Relaxed structures from a DFT study of F on O's site in amorphous Ga2O3

They can include metastable forms and reference structures, such as a clean host or a free molecule. Learned potentials proposed many of the starting structures, and made any amorphous part.

A periodic cell (FGa72O107, charge +1), relaxed in r2SCAN:
180
Lattice="12.8193 0 0 0 12.8193 0 0 0 12.8193" pbc="T T T"
O 3.812 8.03 0.084
Ga 8.318 9.415 0.085
O 12.068 9.696 0.08
O 10.598 2.325 0.32
Ga 11.51 3.913 0.345
O 2.753 12.633 0.263
Ga 6.489 1.742 0.624
O 7.995 3.846 0.551
O 1.751 9.822 0.581
O 5.744 0.065 0.654
Ga 1.635 1.2 0.733
O 8.162 11.165 0.7
Ga 1.827 4.68 0.895
Ga 4.65 6.61 0.934
O 10.514 12.245 0.866
O 0.494 7.345 0.971
Ga 3.164 10.992 1.045
O 8.654 8.192 1.339
O 0.11 0.362 1.426
Ga 11.509 6.843 1.351
O 2.044 2.862 1.478
F 6.75 5.676 1.504
Ga 11.196 1.114 1.591
O 11.023 5.113 1.711
Ga 0.231 9.154 1.769
O 3.577 5.512 1.885
O 4.834 10.71 2.036
O 5.649 7.812 2.064
Ga 7.423 7.298 2.192
Ga 9.113 11.993 2.157
Ga 7.388 3.888 2.336
O 6.621 2.211 2.38
O 12.071 2.82 2.453
O 11.498 8.211 2.546
Ga 5.585 12.386 2.539
O 1.057 5.042 2.618
O 12.443 10.571 2.84
O 9.851 0.798 2.942
O 4.331 0.979 2.853
O 2.39 11.353 2.856
O 1.595 8.425 3.033
Ga 0.53 12.187 3.005
Ga 1.071 3.001 3.071
Ga 5.364 9.34 3.116
O 7.355 12.197 3.061
O 8.907 3.981 3.342
Ga 10.851 3.962 3.353
O 1.631 1 3.451
O 5.829 4.347 3.502
Ga 1.479 6.625 3.525
O 9.49 10.73 3.498
Ga 5.103 2.517 3.568
Ga 4.112 5.15 3.618
Ga 10.949 9.548 3.732
O 7.856 6.678 3.844
O 7.003 9.398 4.018
Ga 2.341 9.745 4.045
Ga 3.179 12.813 4.054
O 3.497 3.473 4.164
O 4.084 9.061 4.372
O 12.417 0.051 4.54
Ga 7.872 11.03 4.452
O 4.869 12.026 4.525
O 3.041 6.331 4.557
Ga 8.712 5.243 4.674
O 10.578 5.398 4.677
Ga 9.728 1.247 4.75
O 10.936 2.697 4.874
O 0.981 3.092 4.935
Ga 8.135 8.172 4.938
O 9.957 8.242 4.874
O 0.476 6.813 5.143
O 1.689 10.893 5.223
Ga 0.839 1.204 5.319
O 5.727 2.031 5.267
O 11.641 10.013 5.453
Ga 5.849 0.244 5.691
O 2.541 0.588 5.799
O 8.408 2.083 5.758
Ga 2.592 3.549 5.785
Ga 11.676 6.302 5.849
Ga 11.743 11.8 5.869
O 7.427 12.151 5.862
O 10.066 12.591 5.918
O 7.58 4.907 6.038
Ga 4.24 8.684 6.189
Ga 6.586 3.316 6.276
O 8.576 9.907 6.282
Ga 1.93 6.792 6.386
O 2.43 8.591 6.444
Ga 11.62 3.163 6.5
O 7.295 7.609 6.496
Ga 10.404 9.168 6.571
O 12.353 4.806 6.793
O 5.496 9.847 6.837
O 2.396 5.039 6.902
O 0.011 1.822 6.952
O 5.229 4.5 7
Ga 6.317 6.063 7.042
Ga 1.545 10.541 6.98
O 10.88 7.395 7.18
Ga 8.82 11.742 7.231
O 0.146 11.883 7.249
O 3.231 2.639 7.272
O 4.754 7.233 7.266
O 5.009 0.232 7.394
Ga 7.201 9.254 7.444
Ga 3.18 0.766 7.533
Ga 8.848 2.077 7.537
O 10.358 3.088 7.891
O 10.429 10.56 7.927
O 3.109 11.24 7.863
Ga 5.248 11.322 7.937
O 7.237 2.834 7.973
O 0.948 6.833 8.113
O 8.943 0.427 8.345
Ga 3.634 4.192 8.296
O 7.222 11.084 8.314
Ga 0.562 5.034 8.373
O 0.628 9.805 8.471
Ga 0.215 1.241 8.684
Ga 12.034 11.066 8.823
O 6.736 5.798 8.874
O 2.001 0.789 9.044
Ga 10.852 6.824 8.951
Ga 4.256 7.39 9.051
O 11.716 0.092 9.22
O 7.534 8.754 9.205
O 1.747 4.045 9.332
Ga 6.659 3.956 9.279
O 11.71 5.219 9.342
Ga 0.905 8.205 9.339
O 2.891 8.575 9.311
O 3.691 5.722 9.488
Ga 3.118 10.368 9.506
O 4.906 3.374 9.584
Ga 10.9 3.565 9.727
O 4.984 10.602 9.651
Ga 10.065 0.546 9.803
O 12.493 2.619 9.857
O 9.288 6.675 9.865
O 11.805 8.092 9.872
Ga 7.302 7.122 10.091
Ga 6.909 10.336 10.072
O 9.723 2.241 10.349
O 5.394 7.766 10.426
O 2.032 11.236 10.706
O 7.617 3.813 10.811
O 12.116 10.856 10.766
Ga 2.351 0.22 10.901
O 4.196 0.634 10.874
Ga 1.135 3.214 10.948
O 6.774 11.982 10.998
Ga 4.457 2.454 11.115
O 9.633 12.175 11.086
Ga 3.591 5.211 11.236
O 1.143 8.482 11.193
O 2.99 3.485 11.581
O 10.305 4.364 11.639
Ga 9.477 6.012 11.585
Ga 11.261 8.561 11.565
O 1.27 1.455 11.708
O 9.736 9.622 11.742
O 7.675 6.377 11.82
Ga 5.022 8.949 11.825
O 6.841 9.365 11.793
Ga 0.798 10.245 11.761
Ga 5.139 12.163 11.877
Ga 9.037 2.818 12.029
Ga 8.149 12.385 12.134
Ga 6.745 4.664 12.214
O 5.12 5.589 12.249
O 4.259 10.594 12.228
Ga 10.833 11.173 12.179
O 5.583 2.944 12.449
O 2.306 5.918 12.357
O 0.375 4.099 12.482
O 10.773 7.015 12.464
O 8.065 1.302 12.61
Ga 1.934 7.726 12.672

A periodic cell (FGa72O107, charge +1), relaxed in HSE06:
180
Lattice="12.8193 0 0 0 12.8193 0 0 0 12.8193" pbc="T T T"
O 3.81 8.021 0.072
Ga 8.309 9.433 0.078
O 12.072 9.698 0.072
O 10.593 2.34 0.33
Ga 11.503 3.925 0.339
O 2.748 12.633 0.277
O 7.982 3.842 0.545
Ga 6.493 1.748 0.62
O 1.749 9.827 0.586
O 5.743 0.074 0.651
Ga 1.63 1.198 0.727
O 8.172 11.183 0.685
Ga 1.821 4.677 0.902
Ga 4.644 6.611 0.933
O 10.52 12.251 0.858
O 0.487 7.356 0.964
Ga 3.159 10.996 1.049
Ga 11.508 6.851 1.348
O 8.617 8.214 1.334
O 0.108 0.38 1.441
O 2.027 2.86 1.477
F 6.774 5.691 1.504
Ga 11.193 1.12 1.587
O 11.041 5.12 1.712
Ga 0.229 9.156 1.769
O 3.58 5.507 1.878
O 4.822 10.716 2.048
O 5.633 7.812 2.076
Ga 9.12 11.995 2.149
Ga 7.409 7.314 2.202
Ga 7.39 3.891 2.33
O 6.627 2.216 2.372
O 12.061 2.828 2.465
O 11.489 8.222 2.536
Ga 5.587 12.392 2.532
O 1.067 5.046 2.621
O 12.444 10.572 2.836
O 9.862 0.79 2.943
O 4.344 0.989 2.856
O 2.387 11.356 2.875
O 1.583 8.418 3.043
Ga 0.53 12.187 3.009
O 7.355 12.196 3.045
Ga 1.055 2.997 3.067
Ga 5.35 9.343 3.125
O 8.908 4.007 3.332
Ga 10.845 3.969 3.356
O 1.635 1.002 3.453
O 5.831 4.349 3.481
Ga 1.489 6.621 3.54
O 9.482 10.73 3.486
Ga 5.122 2.521 3.574
Ga 4.113 5.143 3.604
Ga 10.941 9.552 3.727
O 7.86 6.698 3.846
Ga 3.188 0.008 4.042
O 6.992 9.405 4.021
Ga 2.332 9.742 4.047
O 3.524 3.475 4.181
O 4.074 9.069 4.383
Ga 7.865 11.037 4.433
O 12.433 0.047 4.548
O 3.053 6.322 4.547
O 4.875 12.043 4.518
Ga 8.708 5.259 4.668
O 10.574 5.397 4.69
Ga 9.744 1.24 4.75
O 10.938 2.701 4.876
O 1 3.087 4.93
Ga 8.127 8.187 4.945
O 9.944 8.255 4.874
O 0.48 6.792 5.155
O 1.655 10.853 5.238
Ga 0.854 1.203 5.315
O 5.75 2.032 5.27
O 11.624 10.016 5.445
Ga 5.856 0.243 5.691
O 2.544 0.572 5.796
O 8.425 2.073 5.752
Ga 2.599 3.565 5.781
Ga 11.682 6.286 5.863
Ga 11.752 11.795 5.868
O 7.43 12.144 5.85
O 10.074 12.584 5.913
O 7.571 4.911 6.023
Ga 4.237 8.671 6.195
Ga 6.587 3.323 6.283
O 8.574 9.903 6.295
Ga 1.919 6.786 6.405
Ga 11.627 3.15 6.501
O 7.291 7.614 6.497
O 2.438 8.565 6.466
Ga 10.401 9.167 6.564
O 12.359 4.791 6.803
O 5.487 9.839 6.841
O 0.02 1.813 6.945
O 2.415 5.046 6.902
O 5.242 4.499 7.018
Ga 1.541 10.537 6.994
Ga 6.324 6.065 7.05
O 10.886 7.393 7.179
Ga 8.82 11.734 7.221
O 3.226 2.648 7.267
O 4.768 7.235 7.28
O 0.138 11.87 7.258
O 4.997 0.217 7.383
Ga 7.194 9.257 7.445
Ga 3.184 0.784 7.521
Ga 8.853 2.067 7.526
O 10.367 3.065 7.888
O 10.432 10.552 7.923
O 3.107 11.213 7.869
Ga 5.23 11.311 7.936
O 7.254 2.841 7.967
O 0.939 6.824 8.129
O 8.952 0.42 8.335
Ga 3.64 4.195 8.297
O 7.207 11.084 8.309
Ga 0.547 5.032 8.393
O 0.627 9.801 8.482
Ga 0.217 1.231 8.676
Ga 12.029 11.062 8.825
O 6.753 5.794 8.874
O 2.005 0.779 9.03
Ga 10.851 6.832 8.953
Ga 4.255 7.382 9.059
O 11.719 0.091 9.22
O 7.52 8.758 9.204
Ga 6.66 3.952 9.274
O 1.744 4.059 9.341
O 11.688 5.214 9.335
Ga 0.905 8.203 9.347
O 2.891 8.564 9.323
O 3.707 5.712 9.501
Ga 3.111 10.355 9.51
O 4.912 3.36 9.574
Ga 10.906 3.551 9.716
O 4.974 10.6 9.652
Ga 10.067 0.544 9.795
O 12.507 2.62 9.841
O 9.293 6.695 9.868
O 11.811 8.079 9.891
Ga 7.301 7.125 10.085
Ga 6.892 10.339 10.065
O 9.74 2.238 10.355
O 5.394 7.77 10.427
O 2.04 11.234 10.714
O 7.612 3.806 10.807
O 12.12 10.865 10.769
Ga 2.353 0.218 10.887
O 4.19 0.634 10.886
Ga 1.138 3.213 10.949
O 6.767 11.978 11
Ga 4.461 2.452 11.108
O 9.634 12.183 11.082
Ga 3.589 5.207 11.248
O 1.153 8.485 11.195
O 2.996 3.481 11.57
O 10.298 4.37 11.641
Ga 9.475 6.015 11.578
Ga 11.253 8.563 11.574
O 1.28 1.451 11.701
O 7.674 6.365 11.801
Ga 5.02 8.952 11.824
O 6.836 9.373 11.788
O 9.74 9.631 11.751
Ga 0.798 10.241 11.762
Ga 5.137 12.163 11.883
Ga 9.036 2.822 12.025
Ga 8.148 12.395 12.118
Ga 6.743 4.661 12.205
O 4.266 10.594 12.239
Ga 10.833 11.178 12.174
O 5.119 5.583 12.258
O 5.585 2.939 12.438
O 2.304 5.912 12.367
O 0.372 4.091 12.481
O 10.755 7.022 12.471
O 8.06 1.308 12.595
Ga 1.931 7.721 12.672

A periodic cell (FGa72O107, charge -1), relaxed in r2SCAN:
180
Lattice="12.8193 0 0 0 12.8193 0 0 0 12.8193" pbc="T T T"
O 3.857 8.02 0.143
O 12.071 9.695 0.129
O 2.747 12.604 0.248
O 10.645 2.333 0.317
Ga 11.535 3.944 0.296
Ga 8.058 9.396 0.255
O 8.083 3.931 0.435
O 1.763 9.801 0.569
O 5.721 0.066 0.684
Ga 1.619 1.168 0.733
Ga 6.474 1.752 0.657
O 8.117 11.194 0.739
Ga 1.848 4.67 0.889
Ga 4.576 6.502 0.939
O 10.477 12.263 0.897
O 0.481 7.333 1.027
Ga 3.194 10.949 1.038
O 0.104 0.323 1.428
Ga 11.231 6.883 1.381
O 1.995 2.828 1.458
F 9.254 7.165 1.452
O 7.024 8.508 1.482
Ga 11.211 1.129 1.623
O 11.07 5.071 1.697
O 3.5 5.294 1.774
Ga 0.232 9.115 1.807
Ga 7.355 6.701 1.982
O 4.858 10.584 2.024
Ga 7.368 4.212 2.218
Ga 9.073 12.032 2.189
O 6.576 2.494 2.292
O 12.062 2.768 2.502
O 1.01 5.021 2.61
O 5.242 7.127 2.579
O 11.495 8.226 2.587
Ga 5.544 12.295 2.571
O 12.433 10.578 2.837
O 2.428 11.373 2.83
O 4.395 1.02 2.866
Ga 5.553 9.021 2.875
O 9.842 0.81 2.965
O 1.609 8.457 3.046
Ga 0.553 12.166 3.023
Ga 1.068 3.048 3.065
O 7.325 12.232 3.091
O 8.89 3.931 3.322
Ga 10.817 3.947 3.324
O 1.637 0.997 3.444
Ga 5.113 2.65 3.534
Ga 4.19 5.367 3.543
Ga 1.396 6.642 3.469
O 9.447 10.723 3.485
O 5.831 4.475 3.625
Ga 10.946 9.587 3.749
O 7.876 6.66 3.817
Ga 3.197 0.063 4.034
Ga 2.479 9.764 4
O 3.494 3.587 4.088
O 6.942 9.407 4.133
O 4.199 9.083 4.283
O 12.427 0.052 4.548
O 2.95 6.359 4.517
Ga 7.818 11.015 4.468
O 4.841 12.044 4.531
Ga 8.693 5.225 4.63
O 10.572 5.398 4.647
Ga 9.71 1.269 4.766
Ga 8.115 8.142 4.834
O 10.92 2.704 4.897
O 0.996 3.099 4.934
O 9.936 8.291 4.881
O 0.434 6.85 5.12
O 5.723 2.073 5.234
O 1.696 10.858 5.18
Ga 0.838 1.23 5.308
O 11.629 10.043 5.469
Ga 5.838 0.291 5.66
Ga 2.631 3.625 5.707
O 2.521 0.584 5.798
O 8.399 2.08 5.795
Ga 11.65 6.306 5.822
Ga 11.744 11.825 5.891
O 7.41 12.196 5.851
O 10.068 12.616 5.935
O 7.637 4.905 6.072
Ga 4.297 8.683 6.078
Ga 6.616 3.331 6.243
Ga 1.936 6.825 6.312
O 8.589 9.992 6.311
O 2.486 8.603 6.432
Ga 11.599 3.169 6.518
O 7.343 7.632 6.472
Ga 10.378 9.182 6.57
O 12.348 4.81 6.769
O 5.49 9.857 6.833
O 2.402 5.079 6.871
Ga 1.56 10.529 6.942
O 12.796 1.806 6.951
O 5.265 4.519 7.011
Ga 6.358 6.091 7.006
O 3.226 2.684 7.212
O 4.785 7.254 7.219
O 10.87 7.396 7.162
Ga 8.795 11.761 7.22
O 0.153 11.88 7.266
O 4.985 0.258 7.366
Ga 7.201 9.276 7.404
Ga 3.176 0.828 7.509
Ga 8.837 2.069 7.579
O 10.343 3.092 7.921
O 3.096 11.232 7.855
Ga 5.193 11.335 7.901
O 7.211 2.812 7.963
O 10.443 10.545 7.95
O 0.947 6.852 8.083
Ga 3.64 4.221 8.251
Ga 0.573 5.052 8.338
O 7.185 11.135 8.3
O 8.988 0.412 8.373
O 0.659 9.798 8.467
Ga 0.209 1.202 8.673
O 6.735 5.844 8.848
Ga 12.038 11.009 8.842
Ga 10.863 6.815 8.927
O 2.013 0.811 9.031
Ga 4.275 7.411 9.004
Ga 6.629 3.994 9.216
O 7.529 8.795 9.171
O 11.769 0.032 9.318
O 1.752 4.062 9.307
O 11.723 5.211 9.315
Ga 0.904 8.194 9.343
O 2.894 8.566 9.343
O 4.888 3.375 9.536
O 3.708 5.739 9.451
Ga 3.088 10.367 9.501
O 4.951 10.64 9.629
Ga 10.906 3.55 9.746
O 12.505 2.604 9.836
O 9.292 6.678 9.831
O 11.786 8.108 9.84
Ga 10.088 0.469 9.857
Ga 6.872 10.397 10.033
Ga 7.322 7.162 10.06
O 9.751 2.174 10.387
O 5.393 7.762 10.409
O 7.641 3.865 10.71
O 1.954 11.239 10.68
O 11.994 10.696 10.787
Ga 2.343 0.211 10.901
O 4.177 0.632 10.867
Ga 1.151 3.21 10.92
O 6.744 12.051 10.991
Ga 4.466 2.454 11.071
O 9.594 12.06 11.104
Ga 3.592 5.225 11.2
O 1.115 8.467 11.205
O 3.006 3.491 11.552
O 10.334 4.349 11.574
Ga 9.502 6.015 11.555
Ga 11.264 8.57 11.56
O 1.269 1.45 11.7
O 6.815 9.451 11.7
O 7.703 6.43 11.801
Ga 5.032 8.928 11.832
Ga 0.764 10.228 11.779
Ga 5.118 12.175 11.894
Ga 9.068 2.793 12.047
Ga 6.783 4.67 12.138
O 9.656 9.474 12.086
O 5.143 5.565 12.228
O 4.242 10.586 12.193
Ga 8.117 12.383 12.151
O 5.656 2.907 12.346
O 2.311 5.944 12.311
O 10.929 6.926 12.34
Ga 10.747 11.081 12.3
O 0.403 4.1 12.444
O 8.082 1.293 12.677
Ga 1.909 7.728 12.714

A periodic cell (FGa72O107, charge -1), relaxed in HSE06:
180
Lattice="12.8193 0 0 0 12.8193 0 0 0 12.8193" pbc="T T T"
O 3.847 8.011 0.124
O 12.069 9.694 0.111
Ga 8.051 9.42 0.248
O 10.642 2.345 0.322
Ga 11.527 3.954 0.289
O 2.74 12.605 0.258
O 8.079 3.931 0.428
O 1.758 9.807 0.568
O 5.72 0.078 0.684
Ga 1.613 1.168 0.729
Ga 6.477 1.76 0.654
O 8.126 11.213 0.725
Ga 1.842 4.669 0.899
Ga 4.567 6.505 0.939
O 10.482 12.266 0.89
O 0.47 7.346 1.011
Ga 3.186 10.953 1.04
O 0.1 0.34 1.442
Ga 11.226 6.885 1.381
O 1.977 2.826 1.462
F 9.258 7.148 1.469
O 7.049 8.528 1.488
Ga 11.206 1.135 1.62
O 11.087 5.074 1.699
O 3.496 5.3 1.777
Ga 0.231 9.113 1.802
Ga 7.351 6.72 1.986
O 4.851 10.592 2.031
Ga 7.365 4.22 2.211
Ga 9.08 12.033 2.183
O 6.577 2.503 2.284
O 12.049 2.773 2.516
O 1.016 5.024 2.616
O 5.253 7.152 2.552
O 11.49 8.235 2.577
Ga 5.546 12.301 2.567
O 12.436 10.576 2.829
O 2.426 11.368 2.838
O 4.405 1.025 2.874
Ga 5.552 9.031 2.876
O 9.849 0.805 2.966
Ga 0.554 12.164 3.023
Ga 1.047 3.046 3.062
O 1.599 8.446 3.051
O 7.327 12.228 3.079
O 8.89 3.95 3.317
Ga 10.808 3.954 3.326
O 1.639 0.988 3.447
Ga 5.129 2.649 3.542
Ga 4.178 5.341 3.541
Ga 1.404 6.636 3.487
O 9.444 10.725 3.476
O 5.824 4.476 3.613
Ga 10.94 9.588 3.741
O 7.872 6.669 3.822
Ga 3.202 0.065 4.027
Ga 2.477 9.755 3.997
O 3.51 3.579 4.108
O 6.94 9.414 4.135
O 4.196 9.078 4.287
O 2.959 6.348 4.515
Ga 7.816 11.02 4.453
O 4.846 12.056 4.525
O 12.44 0.043 4.554
Ga 8.688 5.235 4.626
O 10.567 5.396 4.661
Ga 9.72 1.266 4.766
Ga 8.106 8.148 4.838
O 10.918 2.706 4.903
O 1.008 3.087 4.929
O 9.922 8.305 4.88
O 0.439 6.826 5.133
O 5.742 2.073 5.239
O 1.694 10.828 5.188
Ga 0.848 1.221 5.305
O 11.616 10.043 5.457
Ga 5.841 0.288 5.66
Ga 2.63 3.625 5.711
O 2.527 0.577 5.796
O 8.411 2.073 5.794
Ga 11.656 6.288 5.837
O 7.411 12.19 5.842
Ga 11.744 11.818 5.889
O 10.072 12.612 5.93
O 7.628 4.908 6.061
Ga 4.295 8.674 6.081
Ga 6.617 3.335 6.253
Ga 1.932 6.815 6.326
O 8.588 9.992 6.325
O 2.493 8.579 6.441
Ga 11.606 3.155 6.52
O 7.338 7.636 6.472
Ga 10.377 9.182 6.562
O 12.354 4.794 6.78
O 5.483 9.849 6.839
O 12.808 1.799 6.949
O 2.416 5.078 6.872
Ga 1.559 10.528 6.947
O 5.276 4.517 7.029
Ga 6.364 6.092 7.014
O 3.223 2.688 7.215
O 4.796 7.253 7.228
O 10.876 7.396 7.16
Ga 8.791 11.758 7.212
O 0.148 11.863 7.263
O 4.976 0.244 7.358
Ga 7.195 9.278 7.404
Ga 3.178 0.835 7.503
Ga 8.842 2.063 7.572
O 10.352 3.073 7.921
O 10.454 10.539 7.943
O 3.095 11.216 7.856
Ga 5.183 11.326 7.901
O 7.228 2.821 7.962
O 0.943 6.845 8.095
Ga 3.647 4.223 8.253
O 7.172 11.135 8.298
O 8.992 0.408 8.365
Ga 0.559 5.052 8.357
O 0.663 9.799 8.474
Ga 0.214 1.206 8.674
O 6.747 5.841 8.848
Ga 12.038 11.011 8.839
Ga 10.861 6.828 8.93
O 2.015 0.801 9.023
Ga 4.272 7.403 9.007
Ga 6.63 3.993 9.215
O 7.516 8.798 9.17
O 11.767 0.039 9.299
O 1.745 4.074 9.318
O 11.703 5.212 9.307
Ga 0.905 8.195 9.344
O 2.895 8.56 9.339
O 4.893 3.366 9.532
O 3.719 5.731 9.463
Ga 3.082 10.358 9.498
O 4.942 10.64 9.63
Ga 10.909 3.544 9.742
Ga 10.092 0.473 9.847
O 12.513 2.609 9.83
O 9.294 6.696 9.833
O 11.79 8.105 9.858
Ga 6.855 10.395 10.028
Ga 7.318 7.166 10.057
O 9.762 2.175 10.39
O 5.39 7.768 10.406
O 7.632 3.864 10.711
O 1.97 11.236 10.689
O 12.006 10.722 10.786
Ga 2.348 0.208 10.898
O 4.176 0.635 10.882
Ga 1.154 3.212 10.926
O 6.741 12.042 10.996
Ga 4.471 2.454 11.069
O 9.601 12.077 11.101
Ga 3.59 5.222 11.21
O 1.13 8.471 11.199
O 3.01 3.487 11.543
Ga 9.495 6.014 11.546
O 10.332 4.353 11.57
Ga 11.251 8.567 11.571
O 1.278 1.449 11.696
O 6.807 9.45 11.697
O 7.7 6.424 11.785
Ga 5.026 8.93 11.827
Ga 0.764 10.223 11.773
Ga 5.121 12.177 11.902
Ga 9.066 2.798 12.043
Ga 6.782 4.673 12.139
O 9.657 9.487 12.089
Ga 8.121 12.395 12.137
O 5.138 5.561 12.237
O 4.251 10.588 12.205
O 5.655 2.909 12.344
O 2.309 5.935 12.322
O 10.906 6.931 12.345
Ga 10.75 11.088 12.29
O 0.4 4.093 12.448
O 8.075 1.301 12.66
Ga 1.902 7.723 12.707
